Relaxed crystal structures

CuC6H10O4N2·2H2O (P21), relaxed in r2SCAN+rVV10:
{"group": "P2_1", "cell": {"a": 5.107, "b": 8.455, "c": 11.144, "beta": 101.3}, "sites": [["N", "2a", 0.1084, 0, 0.2608], ["N", "2a", 0.2813, 0.2877, 0.3178], ["H", "2a", -0.0194, 0.6917, 0.1729], ["H", "2a", 0.0484, 0.4617, 0.8041], ["H", "2a", 0.0771, 0.9905, 0.7971], ["H", "2a", 0.1001, 0.1362, 0.6856], ["H", "2a", 0.1794, 0.9038, 0.313], ["H", "2a", 0.2758, 0.7489, 0.9065], ["H", "2a", 0.0966, 0.7989, 0.9995], ["H", "2a", 0.2455, 0.0712, 0.1015], ["H", "2a", 0.2516, 0.5211, 0.0012], ["H", "2a", 0.4007, 0.3629, 0.9843], ["H", "2a", 0.3657, 0.7096, 0.4425], ["H", "2a", 0.4171, 0.5624, 0.224], ["H", "2a", 0.4252, 0.9347, 0.5777], ["H", "2a", 0.4865, 0.9736, 0.2117], ["Cu", "2a", 0.0065, 0.1707, 0.3678], ["C", "2a", 0.0094, 0.6007, 0.2435], ["C", "2a", 0.1987, 0.4478, 0.4817], ["C", "2a", 0.3047, 0.5801, 0.2969], ["C", "2a", 0.3217, 0.0581, 0.1999], ["C", "2a", 0.3609, 0.433, 0.3816], ["C", "2a", 0.4291, 0.2165, 0.2507], ["O", "2a", 0.0164, 0.3498, 0.4876], ["O", "2a", 0.2241, 0.4095, 0.9786], ["O", "2a", 0.2497, 0.5672, 0.5512], ["O", "2a", 0.261, 0.7431, 0.994], ["O", "2a", 0.3528, 0.7683, 0.7712], ["O", "2a", 0.4151, 0.7178, 0.3625]]}

Na2Cu(CO3)2 (P21/c), relaxed in r2SCAN+rVV10:
{"group": "P2_1/c", "cell": {"a": 5.564, "b": 8.086, "c": 6.086, "beta": 115.11}, "sites": [["Na", "4e", 0.361, 0.0914, 0.6837], ["Cu", "2a", 0, 0, 0], ["C", "4e", 0.1944, 0.7323, 0.8697], ["O", "4e", 0.0234, 0.2217, 0.1204], ["O", "4e", 0.2154, 0.5752, 0.8286], ["O", "4e", 0.3809, 0.6683, 0.4019]]}

Sr2Cu(OH)6 (P21/c), relaxed in r2SCAN+rVV10:
{"group": "P2_1/c", "cell": {"a": 5.702, "b": 6.175, "c": 9.621, "beta": 124.45}, "sites": [["Sr", "4e", 0.2889, 0.0762, 0.7485], ["Cu", "2a", 0, 0, 0], ["O", "4e", 0.1295, 0.032, 0.2362], ["O", "4e", 0.1984, 0.7234, 0.0456], ["O", "4e", 0.4403, 0.2368, 0.0631], ["H", "4e", 0.2746, 0.5794, 0.8019], ["H", "4e", 0.289, 0.7253, -0.0156], ["H", "4e", 0.3131, 0.1648, 0.4725]]}

K2CuCl4·2H2O (P42/mnm), relaxed in r2SCAN+rVV10:
{"group": "P4_2/mnm", "cell": {"a": 7.333, "c": 7.818}, "sites": [["K", "4d", 0, 0.5, 0.25], ["Cu", "2a", 0, 0, 0], ["O", "4e", 0, 0, 0.2483], ["H", "8j", 0.0768, 0.0768, 0.3219], ["Cl", "4f", 0.2197, 0.2197, 0], ["Cl", "4g", 0.2743, 0.7257, 0]]}

Ca7CuPt2O12 (C2), relaxed in r2SCAN+rVV10:
{"group": "C2", "cell": {"a": 9.11, "b": 9.265, "c": 6.463, "beta": 90.95}, "sites": [["Ca", "2a", 0, 0, 0], ["Ca", "2a", 0, 0.3588, 0], ["Ca", "2b", 0, 0.213, 0.5], ["Ca", "4c", 0.1811, 0.6835, 0.133], ["Ca", "4c", 0.1872, 0.5425, 0.6315], ["Cu", "2b", 0, 0.8046, 0.5], ["Pt", "4c", 0.2461, 0.8695, 0.7498], ["O", "4c", 0.0635, 0.4745, 0.3041], ["O", "4c", 0.0555, 0.7644, 0.7935], ["O", "4c", 0.1353, 0.052, 0.6853], ["O", "4c", 0.1367, 0.1878, 0.1811], ["O", "4c", 0.2139, 0.8033, 0.4554], ["O", "4c", 0.2377, 0.4285, 0.9503]]}

Cu3V2O8 (P-1), relaxed in r2SCAN+rVV10:
{"group": "P-1", "cell": {"a": 5.059, "b": 5.333, "c": 6.48, "alpha": 68.67, "beta": 87.26, "gamma": 68.94}, "sites": [["Cu", "1a", 0, 0, 0], ["Cu", "2i", 0.263, 0.1902, 0.3293], ["V", "2i", 0.3688, 0.3466, 0.7832], ["O", "2i", 0.1405, 0.6798, 0.647], ["O", "2i", 0.2283, 0.1992, 0.0333], ["O", "2i", 0.3073, 0.6378, 0.1709], ["O", "2i", 0.3782, 0.1408, 0.6227]]}

Na2Cu2Si4O11·2H2O (P-1), relaxed in r2SCAN+rVV10:
{"group": "P-1", "cell": {"a": 5.198, "b": 6.36, "c": 8.506, "alpha": 101.05, "beta": 94.36, "gamma": 102.87}, "sites": [["Na", "2i", 0.145, 0.6395, 0.2979], ["Cu", "2i", 0.2941, 0.1118, 0.5682], ["H", "2i", 0.3473, 0.7576, 0.004], ["H", "2i", 0.4064, 0.2795, 0.9051], ["Si", "2i", 0.0377, 0.1225, 0.1883], ["Si", "2i", 0.381, 0.659, 0.6674], ["O", "1a", 0, 0, 0], ["O", "2i", 0.0035, 0.0438, 0.6929], ["O", "2i", 0.1783, 0.723, 0.8014], ["O", "2i", 0.258, 0.4073, 0.5831], ["O", "2i", 0.3286, 0.2983, 0.2254], ["O", "2i", 0.3913, 0.8275, 0.5452], ["O", "2i", 0.4227, 0.7506, 0.111]]}

K6CuSi2O8 (P-1), relaxed in r2SCAN+rVV10:
{"group": "P-1", "cell": {"a": 6.107, "b": 6.619, "c": 7.464, "alpha": 83.31, "beta": 87.73, "gamma": 70.23}, "sites": [["K", "2i", 0.2006, 0.1946, 0.5259], ["K", "2i", 0.2745, 0.3103, 0.0579], ["K", "2i", 0.3426, 0.6674, 0.3358], ["Cu", "1a", 0, 0, 0], ["Si", "2i", 0.2181, 0.7389, 0.7684], ["O", "2i", 0.0208, 0.0424, 0.2531], ["O", "2i", 0.1658, 0.5295, 0.7136], ["O", "2i", 0.2543, 0.7277, 0.9904], ["O", "2i", 0.4372, 0.7758, 0.6578]]}

Lu2Cu(SO4)2(TeO3)2 (P-1), relaxed in r2SCAN+rVV10:
{"group": "P-1", "cell": {"a": 5.315, "b": 8.005, "c": 8.045, "alpha": 114.96, "beta": 106.15, "gamma": 96.6}, "sites": [["Lu", "2i", 0.3311, 0.266, 0.4669], ["Cu", "1a", 0, 0, 0], ["Te", "2i", 0.3748, 0.7376, 0.8619], ["S", "2i", 0.0883, 0.7681, 0.2685], ["O", "2i", 0.0439, 0.2535, 0.9279], ["O", "2i", 0.056, 0.8053, 0.7712], ["O", "2i", 0.1112, 0.327, 0.6795], ["O", "2i", 0.201, 0.9715, 0.4193], ["O", "2i", 0.3159, 0.6766, 0.2717], ["O", "2i", 0.3724, 0.5783, 0.6097], ["O", "2i", 0.3883, 0.0701, 0.1495]]}

Sr2Cu(HSeO3)2(SeO3)2 (P-1), relaxed in r2SCAN+rVV10:
{"group": "P-1", "cell": {"a": 5.24, "b": 6.917, "c": 9.059, "alpha": 66.77, "beta": 75.46, "gamma": 80.67}, "sites": [["Sr", "2i", 0.1713, 0.1935, 0.5578], ["Cu", "1a", 0, 0, 0], ["H", "2i", 0.3685, 0.599, 0.2366], ["Se", "2i", 0.1944, 0.5448, 0.7831], ["Se", "2i", 0.3989, 0.0346, 0.1849], ["O", "2i", 0.13, 0.5327, 0.6157], ["O", "2i", 0.1318, 0.7967, 0.7617], ["O", "2i", 0.2024, 0.8643, 0.1715], ["O", "2i", 0.3076, 0.1161, 0.8374], ["O", "2i", 0.3334, 0.9615, 0.3898], ["O", "2i", 0.4455, 0.4518, 0.2724]]}

Ca2Cu[B(OH)4]2(OH)4 (P-1), relaxed in r2SCAN+rVV10:
{"group": "P-1", "cell": {"a": 5.618, "b": 5.636, "c": 7.975, "alpha": 83.63, "beta": 70.89, "gamma": 89}, "sites": [["Ca", "2i", 0.224, 0.4961, 0.7614], ["Cu", "1a", 0, 0, 0], ["H", "2i", 0.0485, 0.0409, 0.6293], ["H", "2i", 0.2053, 0.2262, 0.1729], ["H", "2i", 0.1912, 0.6377, 0.3797], ["H", "2i", 0.3062, 0.7086, 0.0437], ["H", "2i", 0.4414, 0.0564, 0.8966], ["H", "2i", 0.4852, -0.0094, 0.3833], ["B", "2i", 0.2507, 0.2807, 0.4092], ["O", "2i", 0.1039, 0.2093, 0.5972], ["O", "2i", 0.0952, 0.2419, 0.2963], ["O", "2i", 0.1477, 0.6918, 0.0224], ["O", "2i", 0.3187, 0.1735, 0.9466], ["O", "2i", 0.3243, 0.5336, 0.3968], ["O", "2i", 0.4925, 0.1601, 0.348]]}
